Relaxed surfaces of Ga2ZnS4 (R3m)

Miller indices refer to the conventional cell with roughly a = 3.6 Å, c = 36.0 Å. A slab's termination, or an adsorbate's site, needn't be the most stable one. Unless it was free, the lattice is the bulk crystal's, which may come from another functional.

A (0001) slab (2 Ga, 4 S and 1 Zn atoms), relaxed in r2SCAN with the first 3 atoms held:
7
Lattice="3.6884 0 0 -1.8442 3.1943 0 0 0 22.9683" pbc="T T F"
S 1.844 1.065 10.151
Ga 0 0 11.593
S 0 2.13 12.742
S 0 0 6.96
Ga 1.844 1.065 7.939
Zn 0 2.13 15.457
S 0 0 16.036
